Relaxed structures from a DFT study of gaseous TiCl3(NH2); name: amidotrichlorotitanium

They can include metastable forms and fragments. An ion may have rearranged or come apart. Learned potentials proposed many of the starting structures.

The neutral form of TiCl3(NH2) (3 Cl, 2 H, 1 N and 1 Ti atoms, singlet), relaxed in ωB97X-D3(BJ):
7
pbc="F F F"
Ti 0.062 0.652 0.096
Cl -1.941 1.486 0.283
Cl 1.318 0.948 1.85
Cl 1.043 1.5 -1.667
N -0.127 -1.157 -0.131
H -0.925 -1.592 -0.576
H 0.57 -1.837 0.145

The cation of TiCl3(NH2) (3 Cl, 2 H, 1 N and 1 Ti atoms, charge +1, doublet), relaxed in ωB97X-D3(BJ):
7
pbc="F F F"
Ti -0.175 -0.534 -0.645
Cl -0.077 -2.475 0.194
Cl -2.087 0.04 -1.347
Cl 1.426 -0.05 -1.945
N 0.222 0.761 0.954
H -0.13 1.72 1.034
H 0.821 0.538 1.755

The anion of TiCl3(NH2) (3 Cl, 2 H, 1 N and 1 Ti atoms, charge -1, doublet), relaxed in ωB97X-D3(BJ):
7
pbc="F F F"
Ti 0.046 0.666 0.132
Cl -2.084 1.507 0.466
Cl 1.305 0.947 2.054
Cl 1.068 1.638 -1.71
N -0.101 -1.212 -0.208
H -0.855 -1.651 -0.72
H 0.62 -1.894 -0.013
